Relaxed point defects in Pb2Te3 (C2/c)

Each is one defect in a periodic cell, named by the atoms that it adds and removes. Nearby atoms may have rearranged, and its site needn't be the most stable one. Unless it was free, the lattice is the bulk crystal's, which may come from another functional.

Sb in place of one Te atom (Pb20SbTe29, charge -1), relaxed in r2SCAN+rVV10:
50
Lattice="-5.4182 -10.4052 0.0283 2.9394 -6.9368 -9.0611 7.897 -6.9368 9.0045" pbc="T T T"
Te 1.031 -10.954 -8.481
Pb -1.571 -15.841 -7.873
Te 2.233 -7.87 -6.819
Pb 0.257 -12.51 -5.752
Pb 0.481 -19.659 -5.586
Te 3.437 -11.315 -5.18
Te -1.947 -14.74 -4.942
Te -0.482 -9.826 -3.956
Te 4.94 -13.351 -3.942
Te -0.502 -16.818 -3.752
Pb 2.269 -15.22 -3.516
Pb 2.367 -8.355 -3.55
Pb -2.98 -11.823 -3.322
Te 0.61 -6.013 -2.461
Te 6.122 -9.501 -2.432
Te 0.628 -12.825 -2.274
Pb 4.659 -18.501 -1.166
Pb 4.554 -11.922 -1.135
Pb -0.974 -8.365 -1.115
Pb -1.02 -15.189 -0.998
Te 1.966 -9.735 -0.682
Te 1.963 -16.629 -0.645
Te 1.882 -2.712 -0.408
Te 7.414 -12.862 -0.292
Te 3.383 -7.62 0.481
Te 3.374 -14.559 0.613
Pb 6.391 -15.747 0.684
Te -2.045 -10.989 0.743
Pb 6.237 -9.177 0.9
Pb 0.858 -5.62 0.992
Pb 0.882 -12.489 1.077
Te 3.821 -20.529 1.201
Te -0.748 -8.045 2.198
Te -0.638 -14.957 2.277
Te 4.642 -11.481 2.287
Sb 5.093 -18.325 2.469
Pb 8.289 -12.494 3.206
Pb 2.812 -9.155 3.3
Pb 3.047 -16.093 3.476
Te 5.999 -14.764 3.671
Te 5.992 -7.702 3.705
Te 0.451 -11.221 4.016
Te 7.408 -9.662 5.127
Te 1.937 -13.261 5.272
Pb 5.038 -11.814 5.481
Pb 4.937 -4.967 5.778
Te 3.405 -9.347 6.424
Te 3.236 -16.268 6.751
Pb 6.868 -8.13 7.932
Te 4.536 -13.042 8.429

Sb in place of one Te atom (Pb20SbTe29, charge +1), relaxed in r2SCAN+rVV10:
50
Lattice="-5.4182 -10.4052 0.0283 2.9394 -6.9368 -9.0611 7.897 -6.9368 9.0045" pbc="T T T"
Te 0.894 -11.118 -8.365
Pb -1.512 -15.958 -7.992
Te 2.228 -7.879 -6.691
Pb 0.451 -19.425 -5.573
Pb 0.496 -12.682 -5.587
Sb -2.088 -14.461 -5.354
Te 3.425 -11.064 -5.207
Te 4.894 -13.111 -3.974
Te -0.572 -16.342 -3.909
Te -0.473 -9.8 -3.897
Pb -2.965 -11.816 -3.494
Pb 2.546 -8.137 -3.474
Pb 2.538 -15.233 -3.447
Te 6.113 -16.289 -2.381
Te 6.095 -9.379 -2.357
Te 0.762 -12.82 -2.32
Te 0.637 -5.917 -2.336
Pb 4.513 -18.67 -1.103
Pb -0.853 -15.162 -1.057
Pb 4.497 -11.764 -1.129
Pb -0.916 -8.362 -1.116
Te 1.988 -9.759 -0.684
Te 1.997 -2.832 -0.664
Te 1.98 -16.68 -0.601
Te 7.428 -13.189 -0.589
Te 3.413 -7.638 0.478
Te 3.439 -21.472 0.58
Te 3.406 -14.577 0.586
Te -2.012 -11.132 0.551
Pb 6.313 -9.064 1.015
Pb 0.928 -5.59 1.048
Pb 6.314 -15.968 1.055
Pb 0.919 -12.529 1.139
Te 4.677 -18.358 2.262
Te 4.71 -11.445 2.291
Te -0.662 -8.013 2.292
Te -0.779 -14.853 2.385
Pb 2.943 -16.019 3.435
Pb 8.243 -12.469 3.406
Pb 2.96 -9.055 3.368
Te 5.875 -7.626 3.824
Te 5.923 -14.701 3.901
Te 0.498 -11.111 3.929
Te 7.327 -9.623 5.137
Te 1.966 -13.17 5.153
Pb 4.893 -11.722 5.55
Pb 4.899 -4.788 5.595
Te 3.211 -16.351 6.697
Pb 6.973 -8.265 7.986
Te 4.499 -13.204 8.424

Sb in place of one Te atom (Pb20SbTe29, atomic moments summing to 0.6 μB), relaxed in r2SCAN+rVV10:
50
Lattice="-5.4182 -10.4052 0.0283 2.9394 -6.9368 -9.0611 7.897 -6.9368 9.0045" pbc="T T T"
Te 0.903 -11.037 -8.467
Pb -1.666 -15.896 -7.914
Te 2.184 -7.914 -6.776
Pb 0.546 -19.58 -5.55
Pb 0.471 -12.634 -5.594
Te 3.48 -11.198 -5.205
Te -1.897 -14.716 -4.995
Te 4.966 -13.25 -3.989
Te -0.501 -9.879 -3.883
Te -0.437 -16.763 -3.753
Pb 2.388 -8.252 -3.554
Pb 2.492 -15.284 -3.415
Pb -3.087 -11.821 -3.386
Te 6.167 -16.356 -2.587
Te 0.598 -5.949 -2.495
Te 6.27 -9.457 -2.396
Te 0.812 -12.841 -2.348
Pb 4.51 -18.659 -1.232
Pb 4.604 -11.853 -1.161
Pb -0.896 -15.148 -1.052
Pb -0.879 -8.332 -1.114
Te 2.041 -9.642 -0.643
Te 2.048 -16.56 -0.468
Te 1.935 -2.708 -0.455
Te 7.435 -12.963 -0.302
Te 3.406 -7.481 0.507
Pb 6.34 -15.782 0.635
Te 3.398 -14.377 0.709
Te -2.093 -10.934 0.721
Pb 6.235 -9.061 0.936
Pb 0.84 -12.461 1.039
Pb 0.837 -5.551 0.975
Te 3.75 -20.572 1.262
Te 4.69 -11.438 2.234
Te -0.631 -14.924 2.302
Te -0.64 -8.042 2.286
Sb 4.979 -18.328 2.424
Pb 8.053 -12.594 3.109
Pb 2.836 -9.073 3.265
Pb 2.91 -16.119 3.434
Te 5.929 -14.88 3.73
Te 5.924 -7.769 3.783
Te 0.524 -11.228 3.923
Te 1.97 -13.302 5.146
Te 7.341 -9.753 5.15
Pb 4.917 -11.859 5.476
Pb 4.999 -4.981 5.758
Te 3.104 -16.318 6.706
Pb 6.892 -8.264 7.984
Te 4.483 -13.143 8.393

One interstitial H atom (HPb20Te30, charge +1), loosely relaxed in r2SCAN+rVV10:
51
Lattice="-5.4182 -10.4052 0.0283 2.9394 -6.9368 -9.0611 7.897 -6.9368 9.0045" pbc="T T T"
Te 0.878 -11.123 -8.409
Pb -1.575 -15.999 -7.917
Te 2.202 -7.976 -6.761
Pb 0.527 -19.453 -5.604
Pb 0.621 -12.612 -5.56
Te 3.464 -11.11 -5.194
Te -1.988 -14.569 -5.103
Te -0.512 -16.617 -3.877
Te 4.923 -13.152 -3.942
Te -0.539 -9.672 -3.946
Pb 2.4 -8.251 -3.486
Pb 2.455 -15.233 -3.378
Pb -3.043 -11.776 -3.215
Te 6.118 -9.363 -2.379
Te 6.13 -16.273 -2.336
Te 0.688 -12.83 -2.284
Te 0.638 -5.905 -2.315
Pb 4.544 -18.671 -1.189
Pb 4.441 -11.744 -1.155
Pb -0.97 -8.31 -1.111
Pb -0.89 -15.236 -1.041
Te 7.375 -13.142 -0.658
Te 1.949 -9.697 -0.64
Te 1.999 -16.662 -0.537
Te 1.955 -2.816 -0.529
Te 3.439 -21.498 0.562
Te 3.429 -14.532 0.595
Te -1.998 -11.099 0.597
Te 3.402 -7.62 0.558
Pb 6.373 -15.792 0.926
Pb 0.923 -12.48 1.048
Pb 6.242 -9.118 0.99
Pb 0.849 -5.621 1.04
Te 4.678 -18.317 2.328
Te -0.659 -14.879 2.336
Te 4.677 -11.456 2.287
Te -0.695 -8.032 2.311
H 6.071 -17.834 3.253
Pb 8.423 -12.506 3.392
Pb 3.02 -9.033 3.42
Pb 2.932 -15.863 3.512
Te 5.988 -7.665 3.812
Te 5.895 -14.542 3.852
Te 0.49 -11.016 3.857
Te 1.951 -13.058 5.118
Te 7.405 -9.698 5.118
Pb 4.91 -4.772 5.537
Pb 4.959 -11.761 5.588
Te 3.128 -16.315 6.761
Pb 6.935 -8.307 7.958
Te 4.415 -13.207 8.438

One interstitial H atom (HPb20Te30, charge -1), loosely relaxed in r2SCAN+rVV10:
51
Lattice="-5.4182 -10.4052 0.0283 2.9394 -6.9368 -9.0611 7.897 -6.9368 9.0045" pbc="T T T"
Te 0.95 -11.21 -8.473
Pb -1.407 -16.115 -8.025
Te 2.292 -8.009 -6.801
Pb 0.546 -19.36 -5.732
Pb 0.548 -12.443 -5.508
Te 3.541 -11.074 -5.327
Te -1.897 -14.608 -5.191
Te 4.931 -13.083 -3.941
Te -0.517 -16.613 -3.794
Te -0.565 -9.718 -3.844
Pb 2.418 -8.339 -3.504
Pb 2.473 -15.177 -3.335
Pb -3.034 -11.915 -3.299
Te 0.64 -5.992 -2.494
Te 6.149 -16.329 -2.373
Te 0.776 -12.792 -2.255
Te 6.13 -9.364 -2.321
Pb -0.912 -8.244 -1.153
Pb 4.435 -18.666 -1.109
Pb 4.522 -11.718 -1.116
Pb -0.983 -15.059 -0.997
Te 7.406 -13.203 -0.642
Te 2.017 -9.642 -0.6
Te 1.769 -2.951 -0.595
Te 1.91 -16.681 -0.5
Te 3.528 -21.549 0.49
Te 3.529 -7.589 0.537
Te 3.489 -14.637 0.558
Te -1.676 -11.016 0.576
Pb 0.929 -5.61 0.887
Pb 6.366 -16.065 1.02
Pb 6.412 -9.115 1.061
Pb 1.086 -12.477 1.207
H -0.771 -9.743 1.413
Te 4.745 -18.413 2.26
Te -0.657 -14.838 2.323
Te 4.656 -11.425 2.317
Te -0.652 -7.832 2.602
Pb 8.498 -12.563 3.303
Pb 3.063 -16.032 3.422
Pb 2.937 -9.002 3.411
Te 5.954 -14.604 3.81
Te 5.916 -7.596 3.813
Te 0.535 -11.127 4.032
Te 7.378 -9.687 4.982
Te 2.014 -13.221 5.179
Pb 4.933 -11.785 5.565
Pb 4.886 -4.804 5.578
Te 3.201 -16.396 6.737
Pb 6.973 -8.436 7.872
Te 4.393 -13.241 8.425

One interstitial H atom (HPb20Te30, atomic moments summing to 0.6 μB), loosely relaxed in r2SCAN+rVV10:
51
Lattice="-5.4182 -10.4052 0.0283 2.9394 -6.9368 -9.0611 7.897 -6.9368 9.0045" pbc="T T T"
Te 0.93 -10.982 -8.334
Pb -1.513 -15.802 -7.892
Te 2.298 -7.835 -6.795
Pb 0.5 -19.481 -5.584
Pb 0.646 -12.592 -5.557
Te 3.496 -11.221 -5.211
Te -2.044 -14.469 -5.041
Te -0.477 -9.707 -4.056
Te 4.956 -13.298 -3.992
Te -0.564 -16.545 -3.863
Pb 2.376 -8.245 -3.554
Pb 2.372 -15.263 -3.438
Pb -2.899 -11.747 -3.165
Te 6.254 -16.275 -2.596
Te 6.064 -9.475 -2.411
Te 0.596 -5.943 -2.405
Te 0.642 -12.816 -2.248
Pb 4.467 -11.89 -1.202
Pb -0.988 -8.361 -1.216
Pb 4.64 -18.525 -1.077
Pb -0.967 -15.219 -1.017
Te 1.945 -9.761 -0.738
Te 1.908 -16.714 -0.633
Te 7.324 -13.185 -0.477
Te 1.9 -2.805 -0.448
Te 3.385 -7.651 0.422
Te 3.597 -21.233 0.483
Pb 6.267 -15.797 0.63
Te 3.312 -14.614 0.584
Te -2.024 -11.087 0.637
Pb 6.276 -9.182 0.879
Pb 0.852 -5.664 0.984
Pb 0.873 -12.464 1.088
Te 4.681 -11.51 2.224
Te -0.729 -8.068 2.224
H 6.132 -18.02 2.442
Te -0.674 -14.87 2.391
Te 4.474 -18.436 2.621
Pb 8.399 -12.386 3.209
Pb 3.019 -9.087 3.293
Pb 2.994 -15.785 3.612
Te 6 -14.624 3.621
Te 6.049 -7.674 3.721
Te 0.476 -11.047 3.938
Te 7.408 -9.681 5.146
Te 1.879 -13.082 5.292
Pb 5.025 -11.785 5.494
Pb 4.92 -4.882 5.644
Te 3.217 -16.26 6.817
Pb 6.924 -8.183 7.998
Te 4.511 -13.051 8.442
